Relaxed structures: I4mm BaSrTi2O6(110) [perovskite (100)] on F-43m GaAs(100)

1 cell of BaSrTi2O6(110) on 2 of GaAs(100), with [1-1-1] along [001]; the film is strained by +1.3% and +0.8% in the plane and −0.4% along its normal. The learned potential PET-MAD placed the film on the substrate, for up to three pairs of terminations. DFT then relaxed up to 6 Å on each side of the interface, with the rest of the substrate held and the rest of the film rigid, and the same atoms of each slab alone.

The interface (16 As, 5 Ba, 16 Ga, 30 O, 5 Sr and 10 Ti atoms), relaxed in r2SCAN+rVV10:
82
Lattice="3.9949 3.9949 0 -3.9949 3.9949 0 0 0 53.76" pbc="T T F"
Ga -3.994 3.994 6.723
As -0.006 2.286 6.818
As -0.003 5.702 6.818
Ga 1.994 1.995 8.325
Ga 1.993 5.991 8.325
As -2 3.992 9.773
As 1.999 3.991 9.772
Ga 0 0 11.181
Ga 0 3.995 11.181
As 0 1.998 12.593
As 0 5.992 12.593
Ga -1.998 1.998 14.005
Ga 1.998 1.998 14.005
As -1.998 3.995 15.418
As 1.997 3.995 15.418
Ga 0 0 16.83
Ga 0 3.995 16.83
As 0 1.998 18.243
As 0 5.992 18.243
Ga -1.998 1.998 19.655
Ga 1.998 1.998 19.655
As -1.998 3.995 21.067
As 1.997 3.995 21.067
Ga 0 3.999 22.47
Ga 0 7.988 22.489
As 0 2.014 23.881
As 0 5.98 23.893
Ga -1.99 2.021 25.308
Ga 1.99 2.022 25.308
As -2.257 4.014 26.741
As 2.256 4.014 26.741
Ga -0.001 4.045 27.446
O 0.001 3.908 29.308
Ti -2.127 3.703 29.498
Ti 2.11 3.702 29.498
O -1.97 5.927 29.487
O 1.96 5.928 29.483
O -0.002 7.822 29.617
Sr -0.022 5.721 31.317
Ba -0.018 1.853 31.359
O -1.901 3.919 31.388
O 1.92 3.922 31.384
O -1.979 5.914 33.339
O 0.043 7.883 33.317
Ti -2.079 3.776 33.351
Ti 1.912 3.775 33.356
O 0.04 3.871 33.375
O 2.014 5.912 33.353
Sr -0.059 1.808 35.298
O -1.986 3.897 35.298
O 2.034 3.908 35.298
Ba -0.037 5.836 35.297
Ti -2.084 3.795 37.26
Ti 1.912 3.795 37.261
O 0.047 3.887 37.263
O -1.97 5.91 37.27
O 2.025 5.91 37.254
O 0.046 7.882 37.261
Ba -0.037 1.841 39.225
O -1.961 3.908 39.225
O 2.009 3.897 39.226
Sr -0.059 5.803 39.225
Ti -2.083 3.795 41.189
Ti 1.912 3.795 41.188
O 0.047 3.887 41.188
O -1.97 5.91 41.181
O 2.025 5.91 41.197
O 0.047 7.882 41.19
Sr -0.067 1.811 43.112
O -1.99 3.885 43.136
O 2.053 3.923 43.13
Ba -0.036 5.835 43.104
Ti -2.068 3.804 45.15
Ti 1.924 3.8 45.15
O 0.021 3.859 45.093
O -2.008 5.89 45.099
O 1.995 5.89 45.147
O 0.021 7.861 45.151
Sr -0.073 5.79 46.751
Ba -0.044 1.831 47.035
O -1.921 3.945 47.031
O 1.988 3.871 47.035

The strained slab of I4mm BaSrTi2O6(110) [perovskite (100)] alone (5 Ba, 30 O, 5 Sr and 10 Ti atoms), relaxed in r2SCAN+rVV10:
50
Lattice="3.9949 3.9949 0 -3.9949 3.9949 0 0 0 30.72" pbc="T T F"
O 0.088 3.942 6.566
O -1.935 5.965 6.569
O 2.021 5.96 6.565
O 0.084 7.896 6.567
Ti -2.096 3.78 6.662
Ti 1.905 3.788 6.664
Ba -0.032 1.849 8.444
Sr -0.06 5.819 8.356
O -1.958 3.916 8.508
O 2.015 3.901 8.511
Ti -2.093 3.784 10.49
Ti 1.9 3.783 10.491
O 0.045 3.89 10.474
O -1.986 5.922 10.47
O 2.022 5.923 10.483
O 0.047 7.895 10.478
Sr -0.061 1.812 12.425
O -1.988 3.901 12.426
O 2.032 3.912 12.425
Ba -0.039 5.84 12.425
Ti -2.086 3.799 14.388
Ti 1.91 3.799 14.389
O 0.045 3.891 14.391
O -1.973 5.914 14.397
O 2.023 5.914 14.381
O 0.044 7.886 14.388
Ba -0.039 1.845 16.352
O -1.963 3.912 16.353
O 2.007 3.901 16.353
Sr -0.061 5.807 16.353
Ti -2.085 3.799 18.316
Ti 1.91 3.799 18.315
O 0.044 3.891 18.316
O -1.972 5.914 18.309
O 2.022 5.914 18.325
O 0.045 7.886 18.318
Sr -0.069 1.815 20.24
Ba -0.038 5.839 20.232
O -1.992 3.888 20.264
O 2.051 3.927 20.258
O 0.019 3.863 22.22
O -2.01 5.894 22.227
Ti -2.07 3.808 22.277
Ti 1.922 3.804 22.277
O 1.993 5.894 22.274
O 0.019 7.865 22.279
Sr -0.075 5.794 23.878
Ba -0.046 1.835 24.162
O -1.923 3.949 24.159
O 1.986 3.875 24.163

The interface (16 As, 5 Ba, 16 Ga, 30 O, 5 Sr and 10 Ti atoms), relaxed in r2SCAN+rVV10:
82
Lattice="3.9949 3.9949 0 -3.9949 3.9949 0 0 0 53.76" pbc="T T F"
Ga -3.994 3.994 6.628
As -0.006 2.286 6.723
As -0.003 5.702 6.723
Ga 1.994 1.995 8.231
Ga 1.993 5.991 8.23
As -2 3.992 9.678
As 1.999 3.991 9.677
Ga 0 0 11.086
Ga 0 3.995 11.086
As 0 1.998 12.498
As 0 5.992 12.498
Ga -1.998 1.998 13.911
Ga 1.998 1.998 13.911
As -1.998 3.995 15.323
As 1.997 3.995 15.323
Ga 0 0 16.735
Ga 0 3.995 16.735
As 0 1.998 18.148
As 0 5.992 18.148
Ga -1.998 1.998 19.56
Ga 1.998 1.998 19.56
As -1.998 3.995 20.973
As 1.997 3.995 20.973
Ga -0.001 3.994 22.38
Ga 0.002 7.984 22.389
As -0.007 2 23.789
As 0.014 5.982 23.796
Ga -1.988 1.994 25.23
Ga 1.998 2.002 25.18
As -2.249 4.025 26.665
As 2.234 3.956 26.703
Ga -0.016 4.024 27.441
O -0.033 4.076 29.343
Ba -2.033 2.056 29.474
O 0.091 0.226 29.632
Sr 1.925 2.007 29.659
Ti 3.919 4.021 31.398
O 1.992 4.096 31.419
O -0.004 6.087 31.394
O -0.004 2.159 31.465
Ti -0.067 4.029 31.499
O -1.946 4.088 31.479
O 0.013 0.122 33.449
Ba 1.965 2.069 33.438
O 0.044 4.143 33.408
Sr 1.937 6.037 33.429
O 0.026 2.14 35.388
Ti -0.087 4.019 35.38
Ti 3.908 4.02 35.379
O -1.952 4.112 35.382
O 2.043 4.111 35.379
O 0.026 6.135 35.372
O 0.036 0.137 37.344
Sr 1.937 2.033 37.344
Ba -2.035 2.066 37.343
O 0.011 4.121 37.344
O 0.026 2.14 39.3
Ti -0.087 4.02 39.306
Ti 3.908 4.019 39.307
O -1.952 4.111 39.307
O 2.043 4.112 39.309
O 0.026 6.135 39.316
O 0.011 0.126 41.272
Ba 1.96 2.066 41.271
O 0.036 4.132 41.271
Sr 1.937 6.027 41.271
O 0.016 2.151 43.227
Ti -0.097 4.005 43.203
Ti 3.9 4.006 43.203
O -1.947 4.112 43.222
O 2.05 4.124 43.216
O 0.028 6.146 43.211
O 0.038 0.138 45.184
Ba -2.032 2.065 45.246
O 0.019 4.121 45.182
Sr 1.937 2.041 45.332
Ti -0.093 4.008 47.032
Ti 3.896 4 47.035
O 0.063 2.188 47.134
O 2.084 4.118 47.137
O -1.906 4.162 47.137
O 0.025 6.18 47.14

The strained slab of I4mm BaSrTi2O6(110) [perovskite (100)] alone (5 Ba, 30 O, 5 Sr and 10 Ti atoms), relaxed in r2SCAN+rVV10:
50
Lattice="3.9949 3.9949 0 -3.9949 3.9949 0 0 0 30.72" pbc="T T F"
O 0.079 0.161 6.556
Ba -2.028 2.053 6.557
O -0.003 4.084 6.552
Sr 1.939 2.02 6.833
Ti -0.06 4.021 8.441
Ti 3.939 4.026 8.441
O 2.024 4.087 8.446
O -0.002 2.109 8.492
O -1.971 4.077 8.496
O 0.007 6.104 8.451
O 0.014 0.104 10.45
Ba 1.971 2.059 10.487
O 0.056 4.132 10.455
Sr 1.94 6.025 10.477
O 0.033 2.13 12.411
Ti -0.08 4.01 12.402
Ti 3.915 4.01 12.401
O -1.944 4.102 12.404
O 2.05 4.101 12.402
O 0.034 6.125 12.395
O 0.043 0.127 14.366
Sr 1.944 2.023 14.366
Ba -2.028 2.056 14.366
O 0.018 4.111 14.367
O 0.033 2.13 16.322
Ti -0.08 4.01 16.328
Ti 3.915 4.01 16.33
O -1.945 4.101 16.329
O 2.05 4.102 16.331
O 0.033 6.125 16.338
O 0.018 0.117 18.294
Ba 1.967 2.056 18.293
O 0.043 4.122 18.294
Sr 1.945 6.018 18.293
O 0.023 2.141 20.249
Ti -0.09 3.995 20.225
Ti 3.907 3.996 20.226
O -1.94 4.102 20.245
O 2.057 4.114 20.239
O 0.035 6.136 20.233
O 0.045 0.128 22.206
O 0.026 4.111 22.204
Ba -2.025 2.056 22.269
Sr 1.944 2.031 22.354
Ti -0.085 3.998 24.054
Ti 3.903 3.99 24.057
O 0.07 2.178 24.156
O 2.091 4.108 24.159
O -1.899 4.152 24.159
O 0.032 6.17 24.162

The interface (16 As, 5 Ba, 16 Ga, 30 O, 5 Sr and 10 Ti atoms), relaxed in r2SCAN+rVV10:
82
Lattice="3.9949 3.9949 0 -3.9949 3.9949 0 0 0 57.6" pbc="T T F"
As 0.002 5.972 7.1
Ga -1.498 5.989 8.885
Ga 1.494 5.989 8.892
As -1.999 3.994 10.211
As 1.998 3.991 10.213
Ga 0 0.022 11.644
Ga -0.001 3.974 11.643
As 0 1.998 13.059
As 0 5.992 13.059
Ga -1.998 1.998 14.472
Ga 1.998 1.998 14.472
As -1.998 3.995 15.884
As 1.997 3.995 15.884
Ga 0 0 17.296
Ga 0 3.995 17.296
As 0 1.998 18.709
As 0 5.992 18.709
Ga -1.998 1.998 20.121
Ga 1.998 1.998 20.121
As -1.998 3.995 21.534
As 1.997 3.995 21.534
Ga 0 0 22.946
Ga 0 3.995 22.946
As -0.013 5.994 24.346
As 0.005 2.001 24.369
Ga 1.974 6.001 25.75
Ga -1.981 5.997 25.791
As -2.036 3.984 27.205
As 1.98 4.025 27.198
Ga -0.033 0.554 28.54
Ga -0.027 3.529 28.51
As 0.215 2.074 30.317
O -3.428 3.671 32.9
O 0.629 3.803 32.9
Ba -1.464 5.662 32.861
Sr -1.537 1.655 33.124
O 0.559 1.731 34.776
Ti -3.511 3.647 34.765
Ti 0.491 3.647 34.773
O -1.416 3.71 34.795
O 2.576 3.7 34.833
O 0.544 5.725 34.849
Ba -1.471 1.683 36.808
O 0.572 3.714 36.796
O -3.387 3.76 36.804
Sr -1.502 5.65 36.787
O 0.588 1.753 38.727
Ti -3.521 3.633 38.734
Ti 0.474 3.633 38.733
O -1.391 3.724 38.734
O 2.604 3.725 38.736
O 0.587 5.748 38.743
Sr -1.496 1.646 40.698
O -3.423 3.734 40.699
O 0.597 3.745 40.699
Ba -1.474 5.674 40.698
O 0.587 1.753 42.67
Ti -3.521 3.633 42.661
Ti 0.474 3.632 42.662
O -1.39 3.725 42.664
O 2.604 3.724 42.661
O 0.588 5.748 42.654
Ba -1.474 1.679 44.626
O -3.398 3.745 44.626
O 0.572 3.734 44.626
Sr -1.496 5.641 44.626
O 0.589 1.764 46.566
Ti -3.531 3.618 46.557
Ti 0.466 3.619 46.558
O -1.384 3.737 46.571
O 2.609 3.724 46.577
O 0.577 5.758 46.582
O -3.415 3.734 48.537
O 0.599 3.746 48.539
Ba -1.471 5.673 48.601
Sr -1.497 1.654 48.687
Ti -3.526 3.621 50.386
Ti 0.462 3.613 50.389
O 0.586 1.798 50.495
O -1.35 3.731 50.491
O 2.65 3.775 50.492
O 0.624 5.796 50.489
